Relaxed structures from a DFT study of these cases:
- (ethylcyclopentadienyl)(pyrrolyl)ruthenium adsorbed on a full inhibitor layer of bis(dimethylamino)dimethylsilane (bound by SiMe2(NMe2)2 + H* → SiC4H12N* + C2H7N; 2.1 per nm²) on amorphous SiO2 with 4.1 OH per nm²
- the reaction O-[C4H12NSi]* + Ru(EtCp)(NC4H4) → O-Ru(NC4H4)* + [C4H12NSi]EtCp (Ru(EtCp)(NC4H4) = (ethylcyclopentadienyl)(pyrrolyl)ruthenium) at a full inhibitor layer of bis(dimethylamino)dimethylsilane (bound by SiMe2(NMe2)2 + H* → SiC4H12N* + C2H7N; 2.1 per nm²) on amorphous SiO2 with 4.1 OH per nm²
- the reaction O-H* + Ru(EtCp)(NC4H4) → O-Ru(EtCp)* + pyrrole (Ru(EtCp)(NC4H4) = (ethylcyclopentadienyl)(pyrrolyl)ruthenium) at a full inhibitor layer of bis(dimethylamino)dimethylsilane (bound by SiMe2(NMe2)2 + H* → SiC4H12N* + C2H7N; 2.1 per nm²) on amorphous SiO2 with 4.1 OH per nm²
- (ethylcyclopentadienyl)(pyrrolyl)ruthenium adsorbed on a full inhibitor layer of bis(dimethylamino)dimethylsilane (bound by SiMe2(NMe2)2 + H* → SiC4H12N* + C2H7N; 2.1 per nm²), less one molecule per cell, on amorphous SiO2 with 4.1 OH per nm²
- the reaction O-[C4H12NSi]* + Ru(EtCp)(NC4H4) → O-Ru(NC4H4)* + [C4H12NSi]EtCp (Ru(EtCp)(NC4H4) = (ethylcyclopentadienyl)(pyrrolyl)ruthenium) at a full inhibitor layer of bis(dimethylamino)dimethylsilane (bound by SiMe2(NMe2)2 + H* → SiC4H12N* + C2H7N; 2.1 per nm²), less one molecule per cell, on amorphous SiO2 with 4.1 OH per nm²
- the reaction O-H* + Ru(EtCp)(NC4H4) → O-Ru(EtCp)* + pyrrole (Ru(EtCp)(NC4H4) = (ethylcyclopentadienyl)(pyrrolyl)ruthenium) at a full inhibitor layer of bis(dimethylamino)dimethylsilane (bound by SiMe2(NMe2)2 + H* → SiC4H12N* + C2H7N; 2.1 per nm²), less one molecule per cell, on amorphous SiO2 with 4.1 OH per nm²

They can include metastable forms and reference structures, such as a clean host or a free molecule. Learned potentials proposed many of the starting structures, and made any amorphous part.

A slab (C12H45N3O60Si32), relaxed in r2SCAN+rVV10 with the first 34 atoms held:
152
Lattice="12.0481 0 0 -0.1842 12.0409 0 0 0 27.5" pbc="T T F"
H 6.495 8.504 6
H 1.397 2.37 6.221
H 5.891 4.253 6.189
H 11.44 11.547 6.235
O 0.269 11.591 6.618
O 0.771 2.226 6.933
O 8.161 3.645 7.092
H 10.633 4.226 7.212
Si 6.606 3.958 7.436
Si 6.571 8.685 7.449
Si 0.771 0.764 7.654
O 7.192 10.182 7.743
H 2.94 4.14 7.884
Si 9.444 3.98 8.027
O 5.941 2.668 8.148
O 7.549 7.546 8.092
O 5.076 8.57 8.086
O 2.237 0.405 8.21
O 6.488 5.182 8.481
O 9.145 0.083 8.704
O 11.695 0.874 8.784
O 9.067 5.368 8.81
O 3.884 10.753 8.875
O 9.703 2.679 8.951
Si 7.654 6.183 8.968
Si 7.948 10.878 9
Si 3.326 0.06 9.347
Si 10.2 1.178 9.301
Si 4.285 9.267 9.312
O 8.806 9.659 9.647
O 2.968 8.441 9.835
O 6.863 11.426 10.101
O 5.329 9.28 10.562
O 2.308 11.819 10.685
Si 3.011 4.302 9.334
O 3.012 5.897 9.477
O 4.469 1.165 9.659
Si 5.361 2.516 9.665
O 4.379 3.747 9.986
O 1.8 3.618 10.169
O 7.31 6.459 10.519
Si 2.854 7.029 10.587
O 6.525 2.624 10.799
O 10.348 1.096 10.901
Si 9.186 9.468 11.216
O 1.415 6.812 11.307
O 10.675 9.996 11.46
O 11.72 3.283 11.55
O 4.132 7.04 11.599
Si 1.285 3.327 11.679
Si 7.1 11.498 11.705
O 9.037 3.171 11.757
O 9.003 7.96 11.752
Si 10.448 2.361 11.92
Si 4.975 8.407 11.922
O 7.966 0.864 12.031
Si 7.605 2.436 11.997
Si 7.662 7.067 11.966
Si 1.999 0.303 12.129
O 8.16 10.352 12.106
O 1.96 1.938 12.22
O 0.304 11.842 12.312
O 6.414 7.966 12.513
O 1.654 4.589 12.67
Si 11.436 10.603 12.746
O 5.856 11.354 12.729
Si 1.139 6.139 12.759
O 3.99 9.276 12.86
O 7.941 5.91 13.042
O 0.32 9.38 13.244
O 11.655 6.201 13.309
O 2.722 11.622 13.266
O 10.757 1.806 13.397
O 7.094 2.767 13.499
O 1.898 7.163 13.787
O 10.365 11.2 13.825
Si 3.363 10.293 13.955
Si 1.131 8.512 14.342
H 7.92 10.277 14.335
Si 10.31 0.667 14.447
Si 5.945 11.324 14.384
O 9.35 4.214 14.48
Si 8.549 5.63 14.512
H 4.743 6.831 14.666
O 8.754 0.944 14.768
Si 7.416 1.874 14.849
Si 11.225 6.588 14.851
O 9.623 6.812 14.891
O 2.291 9.49 14.884
O 7.121 10.323 14.872
O 4.546 10.748 14.939
O 6.232 0.776 14.965
H 10.104 4.129 15.076
H 5.852 8.139 15.103
O -0.022 7.931 15.338
C 5.211 7.353 15.506
O 7.382 5.537 15.614
O 11.202 0.8 15.774
H 2.169 3.722 15.788
O 11.611 5.364 15.826
H 1.867 0.686 16.107
H 7.467 3.732 16.058
H 4.422 7.84 16.086
H 0.791 2.7 16.22
O 7.402 2.772 16.178
H 4.701 4.232 16.237
H 10.082 9.784 16.476
C 1.477 3.462 16.594
Si 6.156 6.17 16.571
H 2.381 6.565 16.731
H 7.646 8.469 16.718
H 2.7 11.391 16.656
H 8.877 11.004 16.904
C 1.838 12.012 16.914
C 5.113 4.736 17.114
Si 0.521 4.956 17.117
N 0.662 11.173 17.088
Si 11.155 11.916 17.145
C 9.854 10.593 17.174
H 2.068 3.024 17.401
H 9.728 5.347 17.474
C 1.668 6.36 17.535
H 1.775 9.479 17.602
H 5.667 3.987 17.681
H 4.275 5.084 17.721
H 1.11 7.274 17.739
H 2.287 0.531 17.825
C 7.667 8.121 17.752
N 6.843 6.941 17.928
H 8.715 7.921 18.012
H 0.065 9.402 18.046
C 0.931 10.063 17.984
H 9.753 10.161 18.172
N 11.474 4.617 18.396
H 2.243 6.116 18.433
H 7.317 8.949 18.383
H 10.14 1.522 18.542
H 11.862 1.868 18.493
C 10.111 5.098 18.464
C 11.131 1.061 18.56
H 9.452 4.332 18.893
H 1.193 10.387 19.006
H 10.023 5.998 19.093
C 6.801 6.477 19.296
H 6.223 5.557 19.38
H 11.257 0.561 19.524
H 0.99 3.941 19.63
C -0.035 4.312 19.707
H 7.809 6.279 19.686
H 6.339 7.226 19.952
H 11.421 3.533 20.2
H -0.026 5.195 20.365

A slab (C23H58N4O60RuSi32), relaxed in r2SCAN+rVV10 with the first 34 atoms held:
178
Lattice="12.0481 0 0 -0.1842 12.0409 0 0 0 30" pbc="T T F"
H 6.495 8.504 6
H 1.397 2.37 6.221
H 5.891 4.253 6.189
H 11.44 11.547 6.235
O 0.269 11.591 6.618
O 0.771 2.226 6.933
O 8.161 3.645 7.092
H 10.633 4.226 7.212
Si 6.606 3.958 7.436
Si 6.571 8.685 7.449
Si 0.771 0.764 7.654
O 7.192 10.182 7.744
H 2.94 4.14 7.884
Si 9.444 3.98 8.027
O 5.941 2.668 8.148
O 7.549 7.546 8.092
O 5.076 8.57 8.086
O 2.237 0.405 8.21
O 6.488 5.182 8.481
O 9.145 0.083 8.704
O 11.695 0.874 8.784
O 9.067 5.368 8.81
O 3.884 10.753 8.875
O 9.703 2.679 8.951
Si 7.654 6.183 8.968
Si 7.948 10.878 9.001
Si 3.326 0.06 9.346
Si 10.2 1.178 9.301
Si 4.285 9.267 9.312
O 8.806 9.659 9.647
O 2.968 8.441 9.835
O 6.863 11.426 10.101
O 5.329 9.28 10.562
O 2.308 11.819 10.685
Si 3.007 4.306 9.331
O 3.01 5.901 9.485
O 4.475 1.163 9.662
Si 5.369 2.518 9.678
O 4.371 3.742 9.989
O 1.776 3.628 10.144
O 7.309 6.466 10.518
Si 2.83 7.03 10.595
O 6.52 2.638 10.837
O 10.355 1.111 10.902
Si 9.165 9.485 11.225
O 1.389 6.781 11.316
O 10.632 10.06 11.482
O 11.736 3.274 11.603
O 4.106 7.051 11.614
Si 1.303 3.33 11.666
Si 7.087 11.52 11.696
O 9.049 3.178 11.809
O 8.992 7.977 11.756
Si 4.964 8.411 11.921
O 7.983 0.868 12.009
Si 7.612 2.438 12.039
Si 10.455 2.351 11.953
Si 7.657 7.069 11.968
Si 2 0.325 12.113
O 8.12 10.352 12.118
O 2.003 1.952 12.181
O 0.295 11.897 12.288
O 6.395 7.954 12.523
O 1.729 4.572 12.656
Si 11.464 10.636 12.736
O 5.807 11.411 12.677
Si 1.17 6.099 12.785
O 3.987 9.311 12.841
O 7.959 5.916 13.038
O 0.399 9.403 13.106
O 2.716 11.659 13.257
O 10.731 1.782 13.433
O 11.733 6.039 13.456
O 7.139 2.717 13.562
H 5.077 5.126 13.714
O 1.932 7.184 13.745
Si 3.346 10.325 13.931
O 10.489 11.192 13.923
H 7.781 10.154 14.112
Si 1.147 8.535 14.247
Si 5.905 11.332 14.324
Si 10.31 0.652 14.51
Si 8.444 5.801 14.588
O 8.728 0.818 14.736
H 2.44 2.374 14.661
C 4.876 4.809 14.743
O 7.067 10.293 14.746
O 9.65 6.885 14.823
O 2.268 9.525 14.846
Si 7.433 1.809 14.923
H 5.273 3.8 14.851
O 9.105 4.362 14.907
H 3.791 4.76 14.857
Si 11.234 6.613 14.92
H 4.135 7.674 14.949
O 4.514 10.787 14.926
O 6.196 0.759 14.96
H 0.704 2.58 14.96
O -0.036 8.021 15.218
H 5.742 8.377 15.19
C 1.672 2.428 15.439
H 8.53 3.778 15.482
O 7.261 6.138 15.609
C 4.979 7.742 15.638
O 11.075 0.894 15.904
Si 5.632 6.031 15.92
H 1.895 3.319 16.047
H 2.533 5.966 16.114
H 11.787 10.179 16.099
H 3.773 1.046 16.188
N 1.677 1.209 16.228
O 7.549 2.698 16.234
O 11.607 5.665 16.18
H 4.609 8.237 16.536
H 8.348 11.088 16.514
H 9.631 4.675 16.8
H 2.229 7.585 16.751
Si 0.28 0.451 16.883
C 2.945 1.015 16.906
H 1.283 10.302 16.937
C 0.249 10.647 16.94
C 2.194 6.521 16.99
H 8.229 8.698 16.993
H 4.91 3.552 17.085
H 5.562 11.906 17.084
H 6.659 9.405 17.327
H 2.98 0.045 17.409
N 5.363 5.546 17.547
Si 0.502 5.982 17.518
H 9.976 7.311 17.461
C 8.293 10.797 17.562
H 3.126 1.799 17.659
N 9.335 4.401 17.727
C 7.7 9.388 17.651
H 10.333 2.525 17.815
H 2.927 6.337 17.774
H 11.826 10.263 17.847
C 4.926 4.229 17.938
C 6.284 0.12 17.982
H 1.036 3.583 17.956
H 9.311 10.818 17.962
Ru 7.598 1.839 18.217
H 8.08 6.034 18.213
C 9.578 3.154 18.251
H 5.791 7.442 18.341
H 10.419 8.788 18.308
C 7.447 11.767 18.311
H 3.914 4.255 18.378
N 11.822 7.234 18.44
C 10.462 7.693 18.359
C 0.673 4.436 18.534
C 8.475 5.082 18.522
C 11.987 0.902 18.67
H 5.603 3.792 18.687
C 5.424 6.466 18.658
H 7.739 9.006 18.674
H -0.025 1.956 18.932
H 11.022 0.496 18.987
C 5.803 0.967 19.008
H 4.846 1.466 19.021
H 11.777 4.164 19.006
H 4.437 6.615 19.125
H 9.863 7.378 19.227
H 0.707 0.393 19.263
H 1.4 4.622 19.331
H 6.091 6.097 19.448
C 8.951 3.103 19.513
C 7.927 0.289 19.603
C 8.223 4.33 19.647
H 1.498 7.36 19.633
C 0.464 7.714 19.616
H 0.495 8.812 19.635
C 6.812 1.07 20.027
H 8.855 0.146 20.139
H 9.221 2.446 20.325
H 7.606 4.616 20.482
H -0.019 7.378 20.546
H 6.735 1.646 20.937

A slab (C19H53N3O60RuSi32), relaxed in r2SCAN+rVV10 with the first 34 atoms held:
168
Lattice="12.0481 0 0 -0.1842 12.0409 0 0 0 30" pbc="T T F"
H 6.495 8.504 6
H 1.397 2.37 6.221
H 5.891 4.253 6.189
H 11.44 11.547 6.235
O 0.269 11.591 6.618
O 0.771 2.226 6.933
O 8.161 3.645 7.092
H 10.633 4.226 7.212
Si 6.606 3.958 7.436
Si 6.571 8.685 7.449
Si 0.771 0.764 7.654
O 7.192 10.182 7.744
H 2.94 4.14 7.884
Si 9.444 3.98 8.027
O 5.941 2.668 8.148
O 7.549 7.546 8.092
O 5.076 8.57 8.086
O 2.237 0.405 8.21
O 6.488 5.182 8.481
O 9.145 0.083 8.704
O 11.695 0.874 8.784
O 9.067 5.368 8.81
O 3.884 10.753 8.875
O 9.703 2.679 8.951
Si 7.654 6.183 8.968
Si 7.948 10.878 9.001
Si 3.326 0.06 9.346
Si 10.2 1.178 9.301
Si 4.285 9.267 9.312
O 8.806 9.659 9.647
O 2.968 8.441 9.835
O 6.863 11.426 10.101
O 5.329 9.28 10.562
O 2.308 11.819 10.685
Si 3.016 4.3 9.329
O 3.029 5.896 9.465
O 4.474 1.16 9.66
Si 5.368 2.513 9.67
O 4.378 3.739 9.992
O 1.79 3.619 10.144
O 7.313 6.455 10.521
Si 2.844 7.022 10.576
O 6.535 2.618 10.807
O 10.345 1.108 10.904
Si 9.161 9.477 11.226
O 1.4 6.776 11.278
O 10.624 10.056 11.501
O 11.732 3.272 11.571
O 4.12 7.042 11.593
Si 1.299 3.324 11.663
Si 7.081 11.51 11.7
O 9.042 3.172 11.812
O 8.995 7.967 11.751
Si 10.455 2.356 11.945
Si 4.973 8.4 11.917
O 7.974 0.858 12.038
Si 7.605 2.431 12.02
Si 7.667 7.052 11.975
Si 1.987 0.31 12.116
O 8.107 10.336 12.117
O 1.986 1.94 12.191
O 0.285 11.88 12.303
O 6.4 7.939 12.525
O 1.712 4.571 12.646
Si 1.161 6.106 12.746
O 5.804 11.392 12.687
Si 11.425 10.645 12.77
O 4.003 9.279 12.865
O 7.98 5.907 13.05
O 0.329 9.409 13.203
O 11.699 6.096 13.344
O 2.7 11.625 13.254
O 10.748 1.812 13.43
O 7.067 2.739 13.515
H 4.801 5.668 13.622
O 1.928 7.177 13.718
Si 3.34 10.299 13.939
O 10.418 11.243 13.913
H 7.761 10.112 14.129
Si 1.137 8.503 14.277
Si 5.898 11.323 14.336
H 5.182 4.159 14.439
Si 10.295 0.71 14.52
C 4.739 5.147 14.581
Si 8.437 5.817 14.617
O 8.732 0.974 14.799
H 2.597 2.049 14.833
H 3.676 5.022 14.806
O 9.671 6.866 14.832
O 7.07 10.3 14.775
Si 7.369 1.867 14.885
Si 11.248 6.55 14.866
O 2.274 9.49 14.859
O 4.5 10.787 14.93
O 6.194 0.751 14.964
H 0.873 2.42 15.044
O 9.027 4.362 14.981
H 5.327 8.397 15.101
O 0.008 7.92 15.27
C 1.805 2.222 15.573
H 8.477 3.868 15.629
O 7.223 6.235 15.574
O 11.101 0.903 15.897
O 11.702 5.445 15.945
Si 5.609 6.124 15.894
H 11.812 10.199 15.867
C 5.047 7.877 16.016
H 2.073 3.138 16.124
O 7.276 2.796 16.18
H 3.969 7.965 16.154
N 1.673 1.075 16.449
H 3.743 0.7 16.497
H 4.642 3.535 16.643
H 7.763 11.197 16.657
H 5.544 8.415 16.827
Si 0.197 0.343 16.943
C 0.079 10.534 16.853
H 2.462 5.956 16.981
H 1.075 10.13 17.039
C 2.89 0.792 17.181
N 5.347 5.352 17.416
H 1.743 7.515 17.391
H 9.214 11.85 17.382
H 9.381 5.499 17.515
Si 0.085 5.67 17.527
C 4.783 4.061 17.585
H 9.075 9.36 17.633
H 11.439 10.076 17.568
C 8.263 11.368 17.609
C 1.765 6.457 17.659
H 2.623 11.89 17.729
H 3.132 1.585 17.91
H 0.827 3.314 17.894
Ru 6.744 2.1 18.014
H 11.134 3.516 18.016
H 5.343 11.599 18.046
H 3.825 4.072 18.13
H 8.868 7.016 18.249
H 5.418 3.433 18.3
C 0.045 3.975 18.27
C 9.584 6.192 18.334
N 10.949 6.686 18.261
C 8.497 10.016 18.286
C 7.632 0.232 18.46
H 6.198 6.94 18.488
H 7.547 9.522 18.504
C 6.196 0.185 18.621
C 11.784 0.688 18.724
C 5.755 5.959 18.662
H 2.176 6.369 18.668
H 11.436 1.694 18.934
H 10.848 12.013 19.064
H 6.506 5.337 19.174
H 0.235 7.975 19.241
H 9.034 10.132 19.231
H 0.628 0.52 19.338
H 9.382 5.666 19.282
H 4.906 6.085 19.349
C 8.103 1.244 19.361
H 0.126 4.016 19.359
C 11.278 7.57 19.36
H 10.582 8.415 19.39
H 9.131 1.562 19.456
C 5.812 1.105 19.65
H 4.803 1.304 19.98
C 6.987 1.772 20.097
H 11.221 7.068 20.34
H 7.028 2.562 20.832

A slab (C12H45N3O60Si32), relaxed in r2SCAN+rVV10 with the first 34 atoms held:
152
Lattice="12.0481 0 0 -0.1842 12.0409 0 0 0 27.5" pbc="T T F"
H 6.495 8.504 6
H 1.397 2.37 6.221
H 5.891 4.253 6.189
H 11.44 11.547 6.235
O 0.269 11.591 6.618
O 0.771 2.226 6.933
O 8.161 3.645 7.092
H 10.633 4.226 7.212
Si 6.606 3.958 7.436
Si 6.571 8.685 7.449
Si 0.771 0.764 7.654
O 7.192 10.182 7.743
H 2.94 4.14 7.884
Si 9.444 3.98 8.027
O 5.941 2.668 8.148
O 7.549 7.546 8.092
O 5.076 8.57 8.086
O 2.237 0.405 8.21
O 6.488 5.182 8.481
O 9.145 0.083 8.704
O 11.695 0.874 8.784
O 9.067 5.368 8.81
O 3.884 10.753 8.875
O 9.703 2.679 8.951
Si 7.654 6.183 8.968
Si 7.948 10.878 9
Si 3.326 0.06 9.347
Si 10.2 1.178 9.301
Si 4.285 9.267 9.312
O 8.806 9.659 9.647
O 2.968 8.441 9.835
O 6.863 11.426 10.101
O 5.329 9.28 10.562
O 2.308 11.819 10.685
Si 3.002 4.306 9.338
O 2.969 5.898 9.517
O 4.469 1.168 9.663
Si 5.364 2.52 9.672
O 4.378 3.753 9.985
O 1.791 3.605 10.16
O 7.307 6.468 10.514
Si 2.82 7.042 10.618
O 6.523 2.63 10.823
O 10.366 1.102 10.896
Si 9.204 9.474 11.207
O 1.397 6.822 11.38
O 10.699 10.009 11.402
O 11.743 3.277 11.603
O 4.116 7.063 11.61
Si 1.31 3.337 11.686
O 9.021 7.965 11.733
Si 7.119 11.491 11.707
O 9.058 3.174 11.775
Si 10.465 2.349 11.935
Si 4.984 8.415 11.927
O 8.002 0.855 11.995
Si 7.632 2.421 11.998
Si 7.683 7.071 11.958
Si 2.019 0.329 12.121
O 8.179 10.348 12.106
O 2.014 1.959 12.215
O 0.313 11.9 12.293
O 6.415 7.946 12.522
O 1.715 4.592 12.665
Si 11.498 10.601 12.67
Si 1.169 6.121 12.845
O 5.893 11.366 12.758
O 4.021 9.295 12.882
O 8.015 5.909 13.01
O 0.485 9.409 13.04
O 2.753 11.666 13.258
O 10.727 1.756 13.4
H 4.873 5.761 13.424
O 7.163 2.689 13.529
O 11.739 6.074 13.533
H 5.246 4.093 13.847
O 1.94 7.189 13.825
O 10.436 11.12 13.793
Si 3.38 10.334 13.952
C 4.813 5.021 14.221
Si 1.163 8.576 14.251
Si 10.374 0.572 14.441
H 3.751 4.848 14.415
H 7.93 10.205 14.443
Si 5.97 11.297 14.415
Si 8.521 5.783 14.55
H 1.488 2.365 14.726
O 8.811 0.817 14.788
O 9.31 4.395 14.798
O 9.626 6.952 14.841
Si 7.505 1.781 14.868
O 2.28 9.56 14.868
O 7.092 10.253 14.912
O 6.272 0.747 15.02
H 0.137 3.468 14.977
Si 11.221 6.713 14.971
O 4.547 10.772 14.957
O -0.078 8.153 15.188
H 8.866 3.803 15.439
C 0.918 2.9 15.489
O 7.252 5.959 15.527
O 11.309 0.653 15.728
Si 5.655 5.622 15.75
H 5.043 7.988 15.727
H 4.383 2.985 15.833
H 2.756 0.907 16.038
H 1.587 3.611 15.973
O 7.666 2.754 16.138
O 11.623 5.847 16.269
H 6.899 3.397 16.402
C 4.89 7.166 16.432
H 3.815 7.058 16.589
Si 0.124 1.714 16.678
H 2.236 11.346 16.716
C 4.638 3.235 16.862
N 5.667 4.28 16.899
C 2.524 0.37 16.959
H 5.028 2.329 17.335
H 10.294 3.159 17.27
H 3.726 3.527 17.391
H 2.351 5.4 17.369
H 9.325 5.848 17.442
H 5.347 7.469 17.377
H 1.306 8.32 17.539
H 3.388 0.468 17.628
N 1.327 0.902 17.588
C 10.915 2.452 17.824
Si 0.069 6.154 17.823
H 11.636 8.604 17.816
C 0.43 7.965 18.089
H 10.252 1.674 18.21
C 1.64 5.219 18.179
H 1.492 4.14 18.265
C 6.016 4.624 18.279
H 6.757 5.424 18.291
C 9.461 5.635 18.502
H 0.639 11.152 18.614
H 11.352 2.994 18.663
H 8.991 4.664 18.711
C 1.002 0.18 18.804
H 6.447 3.755 18.786
H 5.137 4.954 18.847
N 10.861 5.598 18.846
H 2.11 5.576 19.098
H 8.913 6.401 19.073
H 0.628 8.111 19.156
H 0.113 0.596 19.277
H 1.829 0.251 19.521
C 11.088 5.307 20.243
H 10.623 4.35 20.519
H 0.106 5.23 20.458
H 10.665 6.079 20.904

A slab (C23H58N4O60RuSi32), relaxed in r2SCAN+rVV10 with the first 34 atoms held:
178
Lattice="12.0481 0 0 -0.1842 12.0409 0 0 0 30" pbc="T T F"
H 6.495 8.504 6
H 1.397 2.37 6.221
H 5.891 4.253 6.189
H 11.44 11.547 6.236
O 0.269 11.591 6.618
O 0.771 2.226 6.933
O 8.161 3.645 7.092
H 10.633 4.226 7.212
Si 6.606 3.958 7.436
Si 6.571 8.685 7.449
Si 0.771 0.764 7.654
O 7.192 10.182 7.744
H 2.94 4.14 7.884
Si 9.444 3.98 8.027
O 5.941 2.668 8.148
O 7.549 7.546 8.092
O 5.076 8.57 8.086
O 2.237 0.405 8.21
O 6.488 5.182 8.481
O 9.145 0.083 8.704
O 11.695 0.874 8.784
O 9.067 5.368 8.81
O 3.884 10.753 8.875
O 9.703 2.679 8.951
Si 7.654 6.183 8.968
Si 7.948 10.878 9.001
Si 3.326 0.06 9.346
Si 10.2 1.178 9.301
Si 4.285 9.267 9.312
O 8.806 9.659 9.647
O 2.968 8.441 9.835
O 6.863 11.426 10.101
O 5.329 9.28 10.562
O 2.308 11.819 10.685
Si 3.002 4.29 9.333
O 2.996 5.888 9.467
O 4.472 1.164 9.662
Si 5.361 2.519 9.663
O 4.374 3.745 9.989
O 1.795 3.585 10.158
O 7.309 6.463 10.517
Si 2.844 7.021 10.574
O 6.543 2.645 10.776
O 10.358 1.106 10.904
Si 9.196 9.482 11.214
O 1.408 6.786 11.297
O 10.685 10.01 11.467
O 11.745 3.261 11.603
O 4.137 7.031 11.572
Si 1.311 3.303 11.684
O 9.015 7.971 11.732
Si 7.105 11.498 11.706
O 9.053 3.17 11.808
Si 4.984 8.392 11.91
O 7.965 0.871 12
Si 10.463 2.342 11.964
Si 7.61 2.44 11.981
Si 7.683 7.075 11.957
Si 2.013 0.287 12.138
O 8.162 10.353 12.105
O 1.992 1.919 12.228
O 0.326 11.822 12.35
O 6.412 7.942 12.522
O 1.744 4.566 12.645
O 5.871 11.357 12.748
Si 1.193 6.1 12.76
Si 11.421 10.607 12.775
O 4.006 9.248 12.867
O 8.019 5.932 13.025
O 0.266 9.363 13.314
O 2.753 11.605 13.264
O 10.74 1.782 13.441
O 11.746 6.075 13.394
O 7.025 2.746 13.465
H 4.82 5.938 13.631
O 1.964 7.174 13.727
O 10.336 11.216 13.826
Si 3.377 10.271 13.952
H 5.155 4.276 14.097
Si 1.159 8.475 14.334
Si 5.939 11.324 14.401
Si 10.269 0.669 14.523
C 4.774 5.233 14.461
H 7.959 10.366 14.462
Si 8.547 5.777 14.551
O 8.67 0.932 14.705
O 9.215 4.324 14.749
H 3.717 5.109 14.709
Si 7.349 1.857 14.81
Si 11.301 6.495 14.925
O 9.729 6.864 14.859
O 2.299 9.48 14.881
O 7.121 10.36 14.935
O 4.556 10.703 14.949
O 6.141 0.791 14.981
H 8.769 3.781 15.426
O 0.108 7.822 15.377
O 7.338 6.055 15.573
H 10.734 10.023 15.601
O 11.046 0.801 15.894
Si 5.745 5.847 15.907
H 5.542 8.275 15.921
O 11.629 5.347 15.987
O 7.485 2.807 16.103
H 1.799 3.219 16.137
H 0.923 11.455 16.222
H 4.184 3.393 16.323
H 6.787 3.502 16.414
C 5.182 7.48 16.581
C 11.171 10.181 16.569
H 2.545 6.05 16.656
H 4.098 7.566 16.654
H 0.309 2.503 16.751
C 0.327 10.911 16.94
C 1.11 3.206 16.989
N 5.78 4.535 17.091
H 2.997 0.771 17.249
H 3.671 11.277 17.188
H 9.716 2.525 17.349
C 4.625 3.657 17.283
Si 0.458 4.912 17.307
C 1.873 6.111 17.516
H 7.831 0.584 17.567
H 9.688 5.359 17.592
H 1.496 7.134 17.579
H 5.607 7.67 17.57
Ru 10.604 11.847 17.667
H 4.95 2.73 17.764
C 10.627 9.707 17.787
C 3.49 0.012 17.864
H 1.653 2.817 17.854
H 3.852 4.115 17.909
H 9.704 9.154 17.898
C 9.684 1.74 18.089
H 1.381 9.38 18.075
C 8.699 0.72 18.189
H 7.271 5.515 18.207
C 0.859 10.348 18.234
H 4.363 0.477 18.332
C 6.43 4.839 18.367
H 2.465 5.915 18.414
C 10.023 5.181 18.616
H 3.486 9.022 18.588
N 11.458 5.044 18.663
H 6.815 3.919 18.819
C 11.532 10.088 18.828
H 9.514 4.284 18.995
N 10.653 1.674 19.063
H 5.734 5.306 19.075
H 9.684 6.028 19.234
Si 2.153 11.373 19.166
C 8.992 11.925 19.213
H 0.993 1.352 19.613
C 3.764 9.194 19.629
H 4.841 9.425 19.645
H 8.533 11.018 19.576
C 10.38 0.502 19.713
H 11.578 7.553 19.726
H 0.997 4.612 19.969
C 11.954 4.675 19.975
C 1.679 0.738 20.202
H 3.622 8.247 20.171
C 11.349 9.662 20.248
N 2.971 10.255 20.214
H 11.564 3.7 20.291
H 1.009 8.326 20.307
C -0.072 8.275 20.443
H 2.507 1.374 20.528
H 10.287 9.629 20.508
H 10.967 0.196 20.564
H 11.675 5.425 20.727
H 11.837 10.361 20.933
H 1.146 0.413 21.098
H 11.777 7.908 21.452
C 3.347 10.521 21.583
H 4.404 10.821 21.678
H 2.736 11.316 22.009
H 3.211 9.624 22.203
